Relaxed structures from a DFT study of interstitial H in amorphous In-Si oxide (In:Si = 5:1)

They can include metastable forms and reference structures, such as a clean host or a free molecule. Learned potentials proposed many of the starting structures, and made any amorphous part.

A periodic cell (HIn50O95Si10, charge -1), relaxed in r2SCAN:
156
Lattice="12.6906 0 0 0 12.6906 0 0 0 12.6906" pbc="T T T"
In 3.401 12.026 0.144
O 9.101 6.805 0.21
O 11.694 10.708 0.218
O 3.38 1.367 0.58
In 10.772 8.29 0.625
O 9.204 9.549 0.625
In 1.85 2.914 0.742
O 9.944 3.549 0.668
In 7.727 3.58 0.702
O 5.754 2.838 0.851
O 11.889 6.518 0.865
Si 4.561 7.079 0.856
O 10.184 0.422 0.999
In 7.712 8.149 1.066
O 3.926 8.542 1.233
Si 2.547 9.356 1.239
O 0.584 4.422 1.301
In 12.322 12.554 1.285
O 3.489 6.045 1.545
In 1.302 6.364 1.455
O 6.58 9.925 1.484
O 6.01 6.956 1.577
O 2.637 10.865 1.794
O 0.626 1.593 1.886
In 11.243 4.625 1.926
O 1.338 8.521 1.967
O 8.157 1.798 2.185
Si 9.208 0.577 2.325
O 4.865 12.445 2.277
In 4.505 1.883 2.398
O 7.405 4.543 2.521
O 2.926 3.427 2.684
O 8.528 7.309 2.847
O 10.848 8.577 2.752
O 8.465 11.885 2.751
In 6.447 11.297 3.039
O 12.451 11.467 3.028
In 12.667 9.47 3.281
O 10.843 6.069 3.545
In 3.459 5.316 3.552
In 6.838 6.244 3.587
Si 9.971 7.457 3.596
In 3.341 11.659 3.638
O 10.17 0.716 3.67
In 1.249 2.45 3.741
O 12.058 3.65 3.733
O 1.466 6.111 3.748
O 4.822 10.03 3.731
In 7.342 2.958 3.871
O 2.868 1.067 4.024
O 5.57 1.988 4.181
O 3.71 7.676 4.305
O 9.208 3.63 4.426
O 5.295 5.008 4.376
O 1.801 10.499 4.643
O 6.345 8.035 4.732
Si 4.881 8.752 4.714
In 10.755 2.336 4.808
In 12.461 5.366 5.012
O 12.581 8.39 5.039
O 7.157 11.277 4.999
In 9.107 11.925 4.959
O 12.633 1.241 5.117
O 9.56 7.991 5.073
In 0.069 11.856 5.062
In 1.872 7.735 5.264
O 10.859 10.904 5.453
O 1.421 3.681 5.615
O 4.105 11.996 5.595
In 4.181 1.444 5.764
O 7.509 5.956 5.839
O 8.626 0.98 6.105
O 7.215 3.198 6.305
In 9.082 4.595 6.254
In 10.921 8.931 6.303
O 4.637 9.291 6.257
O 10.945 5.595 6.422
In 5.743 4.952 6.501
O 0.975 6.368 6.646
In 7.579 7.972 6.646
In 5.819 11.334 6.646
O 3.911 5.988 6.722
In 2.702 10.716 6.668
O 10.731 2.836 6.85
O 6.04 0.806 6.906
Si 7.406 1.681 6.935
In 0.577 2.092 6.94
O 4.503 3.227 7.018
O 0.837 11.626 7.002
O 2.302 8.693 7.146
O 2.545 1.371 7.232
In 2.239 4.804 7.267
O 7.079 9.903 7.448
O 9.331 8.567 7.74
In 4.163 7.76 7.842
O 9.989 12 7.976
O 11.897 9.306 8.138
O 4.077 11.464 8.144
O 0.413 3.851 8.217
O 6.189 7.174 8.205
In 10.097 1.403 8.301
O 9.033 4.801 8.349
O 12.213 1.034 8.442
In 11.144 4.826 8.389
In 0.817 7.819 8.405
In 11.984 11.478 8.368
O 7.968 1.846 8.512
Si 4.617 3.345 8.662
In 8.541 10.652 8.686
O 5.96 4.218 8.924
In 3.114 0.565 9.017
O 3.203 4.082 9.022
O 11.918 6.645 9.212
O 2.628 6.727 9.286
O 6.828 11.676 9.515
O 4.635 2.004 9.59
In 10.373 8.188 9.566
In 7.911 3.765 9.722
O 4.6 8.835 9.747
O 10.546 2.867 9.865
O 1.417 9.152 9.899
In 12.668 2.688 9.954
In 4.929 10.9 9.993
O 9.754 10.079 10.243
O 1.574 1.317 10.331
O 8.467 7.234 10.324
In 6.357 7.642 10.279
O 0.047 11.729 10.304
In 2.467 5.105 10.725
O 3.429 12.148 10.713
In 7.441 0.47 10.837
O 9.541 0.229 10.888
In 2.933 8.138 10.94
O 0.527 4.354 11.018
O 10.308 5.476 10.962
Si 0.633 0.283 11.181
O 7.98 2.447 11.442
In 12.239 6.155 11.427
O 11.637 8.261 11.381
In 0.295 9.946 11.433
H 5.727 0.794 11.536
O 7.678 5.042 11.516
Si 8.919 6.11 11.45
O 12.19 1.331 11.75
In 4.695 2.3 11.847
O 6.849 9.002 11.812
In 10.136 2.011 11.891
O 4.637 6.991 11.893
O 3.204 3.719 12.012
O 1.654 6.691 11.989
In 9.703 11.158 12.104
O 5.03 10.824 12.177
O 7.558 11.614 12.345
O 2.201 9.585 12.36
O 1.252 12.283 12.504
Si 6.521 10.396 12.623

A periodic cell (HIn50O95Si10, charge -1), relaxed in HSE06:
156
Lattice="12.6906 0 0 0 12.6906 0 0 0 12.6906" pbc="T T T"
In 3.369 12.04 0.11
O 9.053 6.797 0.204
O 11.68 10.735 0.199
O 3.418 1.359 0.6
In 10.729 8.216 0.588
O 9.207 9.518 0.635
O 9.951 3.534 0.664
In 7.739 3.586 0.707
In 1.883 2.904 0.776
O 11.894 6.491 0.816
Si 4.557 7.086 0.842
O 5.767 2.848 0.852
O 10.216 0.453 1.041
In 7.696 8.155 1.083
O 3.922 8.547 1.21
Si 2.55 9.369 1.227
O 0.612 4.423 1.275
In 12.322 12.557 1.285
In 1.294 6.372 1.415
O 3.477 6.06 1.525
O 6.567 9.922 1.509
O 5.997 6.96 1.577
O 2.678 10.874 1.778
O 0.664 1.575 1.888
In 11.28 4.594 1.884
O 1.347 8.53 1.961
O 8.169 1.802 2.198
Si 9.224 0.588 2.345
In 4.538 1.88 2.416
O 4.916 12.464 2.355
O 7.406 4.541 2.538
O 2.937 3.419 2.688
O 10.863 8.524 2.699
O 8.53 7.292 2.848
O 8.48 11.899 2.767
O 12.451 11.453 3.019
In 6.472 11.287 3.064
In 12.636 9.462 3.227
In 3.438 5.319 3.512
O 10.867 6.031 3.487
In 6.831 6.254 3.586
Si 9.995 7.415 3.566
In 3.376 11.668 3.643
O 10.164 0.734 3.699
O 12.084 3.621 3.695
O 1.468 6.119 3.728
In 1.276 2.413 3.75
O 4.842 10.031 3.764
In 7.375 2.95 3.867
O 2.912 1.079 4.031
O 5.574 2.061 4.2
O 3.691 7.702 4.337
O 5.26 5.065 4.352
O 9.217 3.616 4.469
Si 4.876 8.756 4.745
O 1.838 10.569 4.651
In 10.791 2.348 4.799
O 6.335 8.028 4.764
In 12.497 5.32 4.969
O 9.63 7.944 5.043
O 12.605 8.476 5.023
O 7.178 11.287 5.012
In 9.112 11.949 4.966
O 12.671 1.217 5.099
In 0.082 11.833 5.056
In 1.853 7.749 5.261
O 10.849 10.929 5.461
O 1.408 3.688 5.61
O 4.128 12.008 5.607
In 4.197 1.443 5.776
O 7.473 5.967 5.88
O 8.644 0.986 6.124
In 9.058 4.635 6.243
O 7.221 3.206 6.301
O 10.965 5.531 6.347
In 10.901 8.956 6.279
O 4.645 9.291 6.288
In 5.711 4.92 6.444
O 0.974 6.37 6.627
In 5.827 11.347 6.642
In 7.514 7.983 6.712
In 2.711 10.732 6.668
O 10.858 2.774 6.832
O 3.92 5.976 6.753
O 6.063 0.813 6.907
Si 7.422 1.696 6.938
In 0.553 2.083 6.936
O 4.52 3.219 7.037
O 0.831 11.604 6.999
O 2.295 8.705 7.142
O 2.538 1.385 7.229
In 2.236 4.806 7.257
O 7.095 9.949 7.466
O 9.315 8.53 7.704
In 4.132 7.755 7.859
O 10.001 12.005 8.03
O 11.867 9.309 8.114
O 4.072 11.49 8.147
O 0.431 3.843 8.219
In 10.117 1.409 8.275
O 9.109 4.738 8.329
In 11.205 4.835 8.302
O 6.153 7.238 8.258
In 0.797 7.842 8.387
In 11.996 11.479 8.364
O 12.228 1.022 8.455
O 8.001 1.864 8.497
Si 4.637 3.365 8.679
In 8.525 10.7 8.717
O 5.995 4.198 8.949
In 3.109 0.594 9.016
O 3.232 4.129 9.012
O 11.894 6.658 9.166
O 2.604 6.743 9.285
In 10.33 8.171 9.535
O 4.607 2.03 9.613
O 6.821 11.683 9.577
In 7.952 3.739 9.717
O 4.557 8.862 9.774
O 10.532 2.808 9.887
O 1.365 9.134 9.911
In 12.644 2.681 9.955
In 4.914 10.917 9.992
O 9.694 10.03 10.248
O 1.554 1.315 10.325
O 8.408 7.22 10.327
In 6.308 7.668 10.318
O 0.042 11.718 10.304
In 2.447 5.094 10.713
O 3.421 12.159 10.699
In 7.427 0.449 10.923
In 2.897 8.141 10.931
O 9.51 0.18 10.963
O 0.503 4.379 10.959
O 10.293 5.517 10.953
Si 0.617 0.281 11.172
Si 8.891 6.106 11.441
In 12.227 6.165 11.378
O 11.604 8.258 11.362
In 0.26 9.94 11.435
H 5.699 0.799 11.545
O 7.989 2.425 11.452
O 7.698 4.996 11.515
O 12.179 1.326 11.744
O 6.815 9.004 11.848
In 10.128 1.976 11.899
In 4.697 2.321 11.863
O 4.638 6.993 11.884
O 3.175 3.702 12.001
O 1.647 6.684 11.966
In 9.686 11.107 12.107
O 5.016 10.851 12.189
O 2.171 9.581 12.356
O 7.546 11.597 12.399
O 1.241 12.296 12.499
Si 6.49 10.398 12.653

A periodic cell (HIn50O95Si10, charge -1), relaxed in r2SCAN:
156
Lattice="12.6906 0 0 0 12.6906 0 0 0 12.6906" pbc="T T T"
O 9.101 6.834 0.048
Si 6.409 10.395 0.006
In 3.253 12.033 0.017
O 11.678 10.631 0.265
In 10.737 8.329 0.55
In 7.749 3.761 0.637
O 3.378 1.299 0.725
O 9.954 3.525 0.672
O 9.12 9.53 0.665
In 1.832 2.888 0.812
O 11.844 6.544 0.791
Si 4.436 6.985 0.835
In 7.63 8.072 0.902
O 10.13 0.227 1.015
O 5.802 2.926 1.155
O 3.917 8.5 1.217
Si 2.573 9.37 1.219
O 0.571 4.435 1.291
In 12.284 12.511 1.336
In 1.236 6.396 1.402
O 5.947 6.834 1.442
O 6.472 9.793 1.508
O 3.375 6.025 1.628
O 2.706 10.881 1.774
O 0.577 1.564 1.91
In 11.24 4.615 1.904
O 1.35 8.549 1.948
O 8.17 1.63 2.186
Si 9.206 0.422 2.378
In 4.506 1.812 2.534
O 7.602 4.563 2.507
O 5.051 12.412 2.501
O 2.881 3.379 2.739
O 8.495 7.304 2.72
O 10.838 8.551 2.686
O 8.482 11.747 2.933
O 12.519 11.436 3.073
In 12.629 9.434 3.221
In 6.515 11.095 3.181
In 6.798 6.203 3.446
O 10.802 6.041 3.493
Si 9.931 7.424 3.482
O 10.266 0.568 3.632
In 3.336 5.276 3.594
In 3.423 11.61 3.638
In 7.377 2.883 3.739
O 12.103 3.639 3.721
In 1.267 2.4 3.773
O 1.397 6.169 3.759
O 4.839 9.933 3.766
O 2.891 1.004 4.052
O 5.238 5.015 4.247
O 5.582 2.057 4.279
O 9.252 3.51 4.339
O 3.73 7.628 4.437
In 10.808 2.244 4.673
O 6.387 7.963 4.663
O 1.887 10.452 4.67
Si 4.929 8.683 4.772
In 12.486 5.331 5.029
O 9.539 8.004 4.954
O 12.561 8.456 5.035
O 0.002 1.205 5.108
In 0.197 11.822 5.097
In 9.163 11.849 5.074
In 1.84 7.782 5.255
O 7.305 10.91 5.253
O 1.443 3.774 5.637
O 7.553 5.79 5.627
O 10.961 10.96 5.61
O 4.219 11.93 5.598
In 4.207 1.359 5.802
O 8.656 0.992 5.952
In 9.154 4.492 6.149
O 7.24 3.172 6.228
In 5.751 4.825 6.299
In 10.9 8.922 6.271
O 4.811 9.265 6.317
O 10.926 5.656 6.375
In 7.777 7.763 6.356
O 10.869 2.855 6.683
O 0.986 6.416 6.66
In 2.784 10.665 6.655
Si 7.465 1.667 6.845
O 4.017 5.904 6.825
In 5.884 11.238 6.782
O 6.14 0.732 6.888
In 0.538 2.225 6.901
O 4.493 3.195 6.929
O 2.399 8.664 7.143
O 0.936 11.606 7.069
O 2.48 1.39 7.184
In 2.241 4.89 7.41
O 9.278 8.537 7.572
O 6.389 7.372 7.93
In 4.267 7.704 7.865
O 9.938 12.183 8.049
O 11.861 9.398 8.132
O 4.069 11.478 8.117
In 10.188 1.581 8.193
O 0.352 3.959 8.226
O 9.054 4.71 8.249
In 11.938 11.558 8.278
O 12.267 1.091 8.405
O 8.076 1.871 8.381
In 11.116 5.034 8.402
In 0.856 7.88 8.391
O 6.853 10.313 8.532
Si 4.615 3.244 8.564
In 2.816 0.411 8.929
O 5.964 4.024 8.93
O 3.23 3.915 9.095
H 5.44 1.118 9.239
O 4.622 1.7 9.199
O 11.913 6.808 9.16
O 2.638 6.662 9.254
In 8.369 11.66 9.316
In 10.347 8.474 9.461
In 7.915 3.723 9.673
In 6.896 8.458 9.656
O 4.664 8.841 9.704
O 6.45 12.523 9.833
O 10.543 2.845 9.88
O 1.461 9.18 9.889
In 4.962 10.971 9.95
In 12.674 2.795 9.976
O 8.616 7.348 10.158
O 9.476 10.199 10.307
O 12.599 11.738 10.286
O 1.481 1.318 10.365
O 3.259 12.026 10.613
In 2.609 5.161 10.844
O 10.349 5.489 10.813
In 2.999 8.167 10.907
O 9.172 0.202 11.016
O 0.601 4.443 10.998
Si 0.491 0.293 11.167
Si 8.956 6.17 11.265
In 12.252 6.247 11.336
O 11.576 8.364 11.297
O 7.732 5.102 11.352
In 0.309 9.964 11.424
O 8.021 2.569 11.54
In 6.969 0.734 11.622
O 6.795 9.115 11.728
O 12.066 1.328 11.756
In 10.068 1.998 11.855
O 4.304 6.78 11.92
O 1.576 6.786 11.959
In 4.773 2.348 12.112
O 3.193 3.67 12.106
O 4.971 10.907 12.172
In 9.623 11.178 12.241
O 2.228 9.634 12.343
O 1.129 12.277 12.479
O 7.442 11.651 12.619

A periodic cell (HIn50O95Si10, charge -1), relaxed in HSE06:
156
Lattice="12.6906 0 0 0 12.6906 0 0 0 12.6906" pbc="T T T"
Si 6.423 10.41 0
In 3.265 12.041 0.038
O 11.676 10.694 0.244
In 10.653 8.217 0.484
O 9.112 9.495 0.612
O 3.404 1.301 0.733
O 9.995 3.455 0.733
O 11.831 6.498 0.749
In 1.881 2.892 0.837
In 7.818 3.449 0.906
Si 4.418 7.003 0.858
In 7.598 8.057 0.888
O 10.123 0.218 1.059
O 5.792 2.844 1.205
Si 2.553 9.377 1.229
O 0.612 4.438 1.28
O 3.892 8.506 1.262
In 12.292 12.528 1.322
In 1.233 6.404 1.369
O 5.922 6.845 1.473
O 6.494 9.802 1.499
O 3.359 6.031 1.637
O 2.701 10.883 1.782
O 0.605 1.563 1.901
In 11.295 4.59 1.887
O 1.32 8.552 1.939
O 8.18 1.649 2.26
Si 9.213 0.418 2.41
O 5.047 12.384 2.533
In 4.517 1.772 2.562
O 7.524 4.473 2.636
O 10.791 8.486 2.614
O 8.469 7.241 2.693
O 2.892 3.366 2.762
O 8.457 11.767 2.956
In 12.531 9.425 3.128
O 12.51 11.423 3.05
In 6.509 11.076 3.19
O 10.793 5.997 3.449
Si 9.91 7.367 3.448
In 6.763 6.181 3.457
In 3.32 5.27 3.591
O 10.245 0.569 3.675
O 12.138 3.62 3.704
In 3.43 11.588 3.662
In 1.291 2.361 3.771
O 1.402 6.175 3.762
O 4.854 9.92 3.79
In 7.372 2.844 3.931
O 2.909 0.987 4.057
O 5.567 2.008 4.315
O 5.195 5.049 4.304
O 9.275 3.469 4.388
O 3.714 7.648 4.482
In 10.86 2.24 4.662
O 6.379 7.941 4.687
O 1.907 10.489 4.7
Si 4.929 8.679 4.804
O 9.549 7.955 4.919
In 12.539 5.296 5.012
O 12.558 8.527 4.978
O 0.038 1.175 5.092
In 0.172 11.782 5.078
In 9.13 11.862 5.095
In 1.815 7.835 5.239
O 7.283 10.929 5.263
O 1.44 3.762 5.645
O 10.917 10.957 5.568
O 4.221 11.925 5.628
O 7.549 5.774 5.662
In 4.19 1.34 5.819
O 8.609 0.984 5.977
In 9.187 4.518 6.128
O 7.216 3.158 6.232
In 10.893 8.937 6.222
In 5.74 4.844 6.347
O 10.978 5.62 6.329
O 4.828 9.267 6.342
In 7.776 7.751 6.361
O 1.004 6.444 6.641
O 10.934 2.799 6.663
In 2.756 10.704 6.682
In 5.876 11.234 6.803
Si 7.444 1.665 6.883
In 0.54 2.2 6.896
O 4.43 3.198 6.889
O 4.022 5.91 6.886
O 6.124 0.734 6.951
O 0.881 11.592 7.047
O 2.395 8.693 7.14
O 2.471 1.357 7.21
In 2.234 4.903 7.388
O 9.301 8.536 7.519
O 6.385 7.392 7.931
In 4.26 7.726 7.87
O 11.86 9.412 8.092
O 4.052 11.481 8.146
O 9.949 12.219 8.067
In 10.201 1.607 8.191
O 0.36 3.96 8.21
O 9.136 4.658 8.202
In 11.937 11.573 8.303
O 12.279 1.101 8.424
O 8.085 1.907 8.399
In 11.168 5.066 8.359
In 0.872 7.905 8.388
Si 4.59 3.267 8.514
O 6.879 10.318 8.535
O 5.963 4.046 8.78
In 2.842 0.44 8.97
O 3.225 3.936 9.079
O 11.933 6.831 9.134
H 5.441 1.171 9.198
O 4.631 1.745 9.195
O 2.634 6.679 9.276
In 8.39 11.66 9.328
In 10.375 8.529 9.425
In 7.893 3.765 9.617
In 6.872 8.464 9.65
O 4.654 8.862 9.706
O 6.477 12.506 9.835
O 10.575 2.836 9.883
O 1.441 9.172 9.914
In 12.688 2.79 9.953
In 4.969 10.987 9.968
O 8.665 7.475 10.117
O 9.589 10.279 10.293
O 12.65 11.735 10.281
O 1.48 1.331 10.381
O 3.305 12.076 10.642
In 2.59 5.152 10.837
O 10.337 5.534 10.766
In 2.988 8.167 10.91
O 9.156 0.234 11.042
O 0.589 4.45 10.96
O 7.662 5.226 11.043
Si 8.92 6.208 11.149
Si 0.499 0.295 11.176
In 12.247 6.249 11.295
O 11.579 8.365 11.297
In 0.295 9.968 11.442
In 7 0.762 11.586
O 8.033 2.644 11.606
O 6.792 9.135 11.714
O 12.053 1.297 11.764
In 10.078 2.031 11.812
O 1.565 6.768 11.948
O 4.292 6.823 11.948
In 4.798 2.357 12.132
O 3.206 3.67 12.096
O 4.976 10.915 12.187
In 9.633 11.189 12.258
O 2.212 9.621 12.353
O 1.153 12.292 12.483
O 7.447 11.668 12.605
O 9.009 6.8 12.665
